Relaxed structures: Pmc21 AlInN2(100) [wurtzite (11-20)] on I-4 ZnGa2Se4(100)

2 cells of AlInN2(100) on 1 of ZnGa2Se4(100), with [010] along [010]; the film is strained by +1.3% and −4.0% in the plane and +1.4% along its normal. The learned potential PET-MAD placed the film on the substrate, for up to three pairs of terminations. DFT then relaxed up to 6 Å on each side of the interface, with the rest of the substrate held and the rest of the film rigid, and the same atoms of each slab alone.

The interface (24 Al, 14 Ga, 24 In, 48 N, 28 Se and 7 Zn atoms), relaxed in r2SCAN+rVV10:
145
Lattice="5.5327 0 0 0 10.8763 0 0 0 53.76" pbc="T T F"
Se 1.448 1.269 7.049
Se 4.108 4.161 7.15
Ga 2.735 2.649 8.397
Zn 0.331 0.429 8.886
Ga 5.198 5.013 8.977
Se 4.11 6.917 9.916
Se 1.465 9.426 9.962
Se 4.124 1.496 10.118
Se 1.405 3.945 10.107
Zn 2.758 5.484 11.429
Ga 0.014 8.172 11.43
Ga 2.786 10.86 11.413
Se 1.337 1.426 12.728
Se 4.229 4.01 12.756
Se 1.437 6.887 12.901
Se 4.061 9.427 12.867
Zn 0 0 14.196
Ga 2.766 2.719 14.196
Ga 0 5.438 14.196
Se 4.096 6.887 15.491
Se 1.472 9.427 15.525
Se 1.295 3.989 15.633
Se 4.204 1.449 15.668
Ga 2.766 0 16.962
Zn 2.766 5.438 16.962
Ga 0 8.157 16.962
Se 1.329 1.449 18.257
Se 4.238 3.989 18.291
Se 1.437 6.887 18.434
Se 4.061 9.427 18.399
Zn 0 0 19.729
Ga 2.766 2.719 19.729
Ga 0 5.438 19.729
Se 4.09 6.876 21.022
Se 1.48 9.425 21.038
Se 4.179 1.429 21.21
Se 1.325 4.019 21.175
Ga 5.53 8.165 22.459
Ga 2.744 10.841 22.524
Zn 2.806 5.463 22.554
Se 1.308 1.522 23.726
Se 4.3 3.936 23.838
Se 4.106 9.406 23.94
Se 1.424 6.964 23.998
Zn 5.304 0.357 25.146
Ga 0.315 5.17 25.151
Ga 2.804 2.611 25.362
Se 3.498 0.764 26.604
Se 2.087 4.529 26.566
N 0.675 1.081 28.335
N 4.575 3.777 28.293
N 0.547 6.506 28.317
N 4.611 9.255 28.338
Al 4.616 1.968 28.507
Al 0.579 4.701 28.563
Al 4.638 7.497 28.67
Al 0.566 10.209 28.689
In 1.654 1.974 29.979
In 3.583 4.645 29.96
In 1.619 7.365 29.967
In 3.565 10.136 29.996
N 3.708 1.421 30.091
N 1.521 4.147 30.097
N 3.658 6.84 30.102
N 1.54 9.545 30.116
N 0.642 1.141 31.705
Al 4.494 1.965 31.737
N 4.582 3.856 31.702
Al 0.724 4.694 31.739
N 0.622 6.583 31.707
N 4.585 9.29 31.701
Al 4.476 7.402 31.75
Al 0.727 10.132 31.753
N 3.675 1.421 33.388
In 1.618 1.997 33.389
N 1.531 4.176 33.387
In 3.598 4.681 33.388
N 3.675 6.86 33.388
In 1.618 7.436 33.389
N 1.531 9.614 33.387
In 3.598 10.119 33.388
N 0.624 1.149 35.056
Al 4.473 1.955 35.055
N 4.611 3.841 35.055
Al 0.741 4.703 35.055
N 0.624 6.587 35.056
Al 4.473 7.393 35.055
N 4.611 9.279 35.055
Al 0.741 10.141 35.055
N 3.675 1.421 36.722
In 1.618 1.997 36.723
N 1.531 4.176 36.722
In 3.598 4.681 36.722
N 3.675 6.86 36.722
In 1.618 7.436 36.723
N 1.531 9.614 36.722
In 3.598 10.119 36.722
N 0.624 1.149 38.39
Al 4.473 1.955 38.389
N 4.611 3.841 38.389
Al 0.741 4.703 38.389
N 0.624 6.587 38.39
Al 4.473 7.393 38.389
N 4.611 9.279 38.389
Al 0.741 10.141 38.389
N 3.675 1.421 40.057
In 1.618 1.997 40.058
N 1.531 4.176 40.056
In 3.598 4.681 40.056
N 3.675 6.86 40.057
In 1.618 7.436 40.058
N 1.531 9.614 40.056
In 3.598 10.119 40.056
N 0.624 1.149 41.725
Al 4.473 1.955 41.724
N 4.611 3.841 41.724
Al 0.741 4.703 41.723
N 0.624 6.587 41.725
Al 4.473 7.393 41.724
N 4.611 9.279 41.724
Al 0.741 10.141 41.723
N 3.686 1.431 43.381
In 1.621 1.98 43.39
N 1.533 4.16 43.377
In 3.601 4.688 43.381
N 3.686 6.869 43.381
In 1.621 7.419 43.39
N 1.533 9.598 43.377
In 3.601 10.126 43.381
N 0.614 1.116 45.08
Al 4.471 1.947 45.063
N 4.607 3.834 45.077
Al 0.747 4.668 45.06
N 0.614 6.554 45.08
Al 4.471 7.385 45.063
N 4.607 9.272 45.077
Al 0.747 10.106 45.06
In 1.704 2.058 46.631
In 3.514 4.778 46.625
In 1.704 7.496 46.631
In 3.514 10.216 46.625
N 3.675 1.395 46.667
N 1.546 4.111 46.662
N 3.675 6.833 46.667
N 1.546 9.549 46.662

The strained slab of Pmc21 AlInN2(100) [wurtzite (11-20)] alone (24 Al, 24 In and 48 N atoms), relaxed in r2SCAN+rVV10:
96
Lattice="5.5327 0 0 0 10.8763 0 0 0 32" pbc="T T F"
N 0.637 1.088 6.828
N 4.606 3.806 6.828
N 0.637 6.526 6.828
N 4.606 9.244 6.827
Al 4.691 2.051 7.136
Al 0.552 4.77 7.135
Al 4.691 7.489 7.136
Al 0.552 10.208 7.134
In 1.662 1.962 8.473
In 3.581 4.68 8.472
In 1.662 7.401 8.473
In 3.581 10.118 8.472
N 3.701 1.416 8.589
N 1.542 4.138 8.589
N 3.701 6.854 8.589
N 1.542 9.576 8.589
N 0.648 1.154 10.201
Al 4.503 1.975 10.242
N 4.599 3.864 10.197
Al 0.739 4.705 10.238
N 0.648 6.592 10.201
Al 4.503 7.413 10.242
N 4.598 9.302 10.197
Al 0.739 10.143 10.238
N 3.69 1.433 11.882
In 1.633 2.008 11.883
N 1.546 4.186 11.881
In 3.613 4.692 11.881
N 3.69 6.871 11.882
In 1.633 7.447 11.883
N 1.546 9.625 11.881
In 3.613 10.13 11.881
N 0.639 1.16 13.55
Al 4.487 1.966 13.549
N 4.625 3.852 13.549
Al 0.756 4.714 13.548
N 0.639 6.598 13.55
Al 4.487 7.404 13.549
N 4.625 9.29 13.549
Al 0.756 10.152 13.548
N 3.69 1.433 15.216
In 1.633 2.008 15.217
N 1.546 4.186 15.215
In 3.613 4.692 15.216
N 3.69 6.871 15.216
In 1.633 7.447 15.217
N 1.546 9.625 15.215
In 3.613 10.13 15.216
N 0.639 1.16 16.884
Al 4.487 1.966 16.883
N 4.625 3.852 16.883
Al 0.756 4.714 16.883
N 0.639 6.598 16.884
Al 4.487 7.404 16.883
N 4.625 9.29 16.883
Al 0.756 10.152 16.883
N 1.546 4.186 18.55
N 1.546 9.625 18.55
N 3.69 1.433 18.55
In 1.633 2.008 18.551
In 3.613 4.692 18.55
N 3.69 6.871 18.55
In 1.633 7.447 18.551
In 3.613 10.13 18.55
N 0.639 1.16 20.218
Al 4.487 1.966 20.217
N 4.625 3.852 20.217
Al 0.756 4.714 20.217
N 0.639 6.598 20.218
Al 4.487 7.404 20.217
N 4.625 9.29 20.217
Al 0.756 10.152 20.217
N 3.701 1.442 21.875
In 1.635 1.991 21.884
N 1.548 4.17 21.871
In 3.616 4.699 21.875
N 3.701 6.88 21.875
In 1.635 7.43 21.884
N 1.548 9.609 21.871
In 3.616 10.137 21.875
N 0.628 1.127 23.573
Al 4.486 1.958 23.557
N 4.622 3.845 23.571
Al 0.762 4.679 23.554
N 0.628 6.565 23.573
Al 4.486 7.396 23.557
N 4.622 9.283 23.571
Al 0.762 10.117 23.554
In 1.718 2.069 25.125
In 3.529 4.789 25.119
In 1.718 7.507 25.125
In 3.529 10.227 25.119
N 3.69 1.406 25.161
N 1.56 4.122 25.155
N 3.69 6.844 25.161
N 1.56 9.56 25.155

The interface (24 Al, 14 Ga, 24 In, 48 N, 28 Se and 7 Zn atoms), relaxed in r2SCAN+rVV10:
145
Lattice="5.5327 0 0 0 10.8763 0 0 0 53.76" pbc="T T F"
Se 1.448 1.269 6.667
Se 4.108 4.161 6.769
Ga 2.735 2.649 8.016
Zn 0.331 0.429 8.505
Ga 5.198 5.013 8.596
Se 4.11 6.917 9.535
Se 1.465 9.426 9.581
Se 4.124 1.496 9.736
Se 1.405 3.945 9.726
Zn 2.758 5.484 11.048
Ga 0.014 8.172 11.049
Ga 2.786 10.86 11.031
Se 1.337 1.426 12.347
Se 4.229 4.01 12.374
Se 1.437 6.887 12.52
Se 4.061 9.427 12.485
Zn 0 0 13.814
Ga 2.766 2.719 13.814
Ga 0 5.438 13.814
Se 4.096 6.887 15.109
Se 1.472 9.427 15.144
Se 4.204 1.449 15.286
Se 1.295 3.989 15.252
Ga 2.766 0 16.581
Zn 2.766 5.438 16.581
Ga 0 8.157 16.581
Se 1.329 1.449 17.876
Se 4.238 3.989 17.91
Se 4.061 9.427 18.018
Se 1.437 6.887 18.052
Zn 0 0 19.347
Ga 2.766 2.719 19.347
Ga 0 5.438 19.347
Se 4.107 6.928 20.618
Se 1.473 9.443 20.679
Se 4.203 1.431 20.819
Se 1.3 4.009 20.788
Zn 2.771 5.518 22.08
Ga 5.527 8.191 22.108
Ga 2.759 10.871 22.137
Se 4.117 3.934 23.362
Se 1.448 1.453 23.508
Se 1.416 6.944 23.602
Se 4.057 9.415 23.6
Ga 0.297 5.022 24.474
Zn 5.24 0.329 24.719
Ga 2.848 2.679 25.158
Se 1.594 4.386 26.284
Se 4.438 1.585 26.519
In 3.152 0.334 28.681
N 1.147 0.945 28.772
In 1.22 3.017 28.775
N 3.209 3.711 28.81
In 3.091 5.778 28.812
N 1.113 6.441 28.774
In 1.262 8.508 28.795
N 3.245 9.126 28.754
N 4.178 1.253 30.327
N 0.172 3.981 30.345
Al 0.323 0.423 30.367
Al 4.035 3.133 30.379
Al 0.313 5.866 30.371
N 4.178 6.704 30.363
Al 4.03 8.587 30.368
N 0.17 9.419 30.358
In 3.176 0.396 32.014
In 1.177 3.119 32.037
In 3.169 5.823 32.041
In 1.18 8.558 32.043
N 1.102 0.942 32.056
N 3.25 3.647 32.064
N 1.101 6.377 32.056
N 3.25 9.091 32.059
Al 0.312 0.417 33.709
N 4.161 1.223 33.71
Al 4.044 3.107 33.709
N 0.174 3.969 33.709
Al 0.312 5.855 33.709
N 4.161 6.661 33.71
Al 4.044 8.545 33.709
N 0.174 9.407 33.709
In 3.167 0.374 35.377
N 1.109 0.95 35.377
In 1.187 3.129 35.376
N 3.254 3.634 35.376
In 3.167 5.812 35.377
N 1.109 6.388 35.377
In 1.187 8.567 35.376
N 3.254 9.073 35.376
Al 0.312 0.417 37.043
N 4.161 1.223 37.044
Al 4.044 3.107 37.043
N 0.174 3.969 37.043
Al 0.312 5.855 37.043
N 4.161 6.661 37.044
Al 4.044 8.545 37.043
N 0.174 9.407 37.043
In 3.167 0.374 38.712
N 1.109 0.95 38.711
In 1.187 3.129 38.71
N 3.254 3.634 38.71
In 3.167 5.812 38.712
N 1.109 6.388 38.711
In 1.187 8.567 38.71
N 3.254 9.073 38.71
Al 0.312 0.417 40.378
N 4.161 1.223 40.379
Al 4.044 3.107 40.377
N 0.174 3.969 40.378
Al 0.312 5.855 40.378
N 4.161 6.661 40.379
Al 4.044 8.545 40.377
N 0.174 9.407 40.378
In 3.167 0.374 42.046
N 1.109 0.95 42.045
In 1.187 3.129 42.045
N 3.254 3.634 42.045
In 3.167 5.812 42.046
N 1.109 6.388 42.045
In 1.187 8.567 42.045
N 3.254 9.073 42.045
Al 0.3 0.408 43.68
N 4.15 1.229 43.724
Al 4.059 3.117 43.683
N 0.202 3.955 43.727
Al 0.3 5.847 43.68
N 4.15 6.667 43.724
Al 4.059 8.555 43.683
N 0.202 9.393 43.727
N 1.105 0.971 45.335
N 3.252 3.687 45.333
N 1.105 6.409 45.335
N 3.252 9.125 45.333
In 3.137 0.426 45.451
In 1.221 3.148 45.452
In 3.137 5.864 45.451
In 1.221 8.587 45.452
Al 0.108 0.339 46.777
Al 4.25 3.059 46.775
Al 0.108 5.777 46.777
Al 4.25 8.497 46.775
N 4.165 1.305 47.085
N 0.193 4.025 47.088
N 4.165 6.744 47.085
N 0.193 9.463 47.088

The strained slab of Pmc21 AlInN2(100) [wurtzite (11-20)] alone (24 Al, 24 In and 48 N atoms), relaxed in r2SCAN+rVV10:
96
Lattice="5.5327 0 0 0 10.8763 0 0 0 32" pbc="T T F"
N 1.131 0.981 6.842
N 3.235 3.7 6.843
N 1.131 6.419 6.842
N 3.235 9.138 6.843
In 3.107 0.326 6.854
In 1.259 3.045 6.856
In 3.107 5.764 6.854
In 1.258 8.483 6.856
Al 0.325 0.431 8.44
N 4.186 1.266 8.419
Al 4.04 3.148 8.441
N 0.179 3.987 8.421
Al 0.325 5.869 8.44
N 4.186 6.704 8.419
Al 4.04 8.586 8.441
N 0.179 9.425 8.421
In 3.179 0.395 10.105
N 1.109 0.946 10.129
In 1.186 3.125 10.111
N 3.259 3.655 10.133
In 3.179 5.833 10.105
N 1.109 6.384 10.129
In 1.186 8.563 10.111
N 3.258 9.093 10.133
Al 0.321 0.423 11.781
N 4.17 1.23 11.782
Al 4.053 3.114 11.781
N 0.183 3.976 11.781
Al 0.321 5.862 11.781
N 4.17 6.668 11.782
Al 4.053 8.552 11.781
N 0.183 9.414 11.781
In 3.176 0.381 13.45
N 1.118 0.957 13.449
In 1.196 3.135 13.448
N 3.263 3.641 13.448
In 3.176 5.819 13.45
N 1.118 6.395 13.449
In 1.196 8.574 13.448
N 3.263 9.079 13.448
Al 0.321 0.423 15.116
N 4.17 1.23 15.117
Al 4.053 3.114 15.115
N 0.183 3.976 15.116
Al 0.321 5.862 15.116
N 4.17 6.668 15.117
Al 4.053 8.552 15.115
N 0.183 9.414 15.116
In 3.176 0.381 16.784
N 1.118 0.957 16.783
In 1.196 3.135 16.783
N 3.263 3.641 16.782
In 3.176 5.819 16.784
N 1.118 6.395 16.783
In 1.196 8.574 16.783
N 3.263 9.079 16.782
Al 0.321 0.423 18.45
Al 4.053 3.114 18.45
N 0.183 3.976 18.45
Al 0.321 5.862 18.45
Al 4.053 8.552 18.45
N 0.183 9.414 18.45
N 4.17 1.23 18.451
N 4.17 6.668 18.451
In 3.176 0.381 20.118
N 1.118 0.957 20.117
In 1.196 3.135 20.117
N 3.263 3.641 20.117
In 3.176 5.819 20.118
N 1.118 6.395 20.117
In 1.196 8.574 20.117
N 3.263 9.079 20.117
Al 0.309 0.415 21.753
N 4.159 1.236 21.796
Al 4.068 3.123 21.756
N 0.211 3.962 21.799
Al 0.309 5.853 21.753
N 4.159 6.674 21.796
Al 4.068 8.562 21.756
N 0.211 9.4 21.799
N 1.114 0.977 23.407
N 3.261 3.694 23.405
N 1.114 6.415 23.407
N 3.261 9.132 23.405
In 3.146 0.433 23.523
In 1.23 3.155 23.524
In 3.146 5.871 23.523
In 1.23 8.593 23.524
Al 0.117 0.346 24.849
Al 4.259 3.066 24.847
Al 0.117 5.784 24.849
Al 4.259 8.504 24.847
N 4.174 1.312 25.157
N 0.202 4.031 25.16
N 4.174 6.75 25.157
N 0.202 9.47 25.16
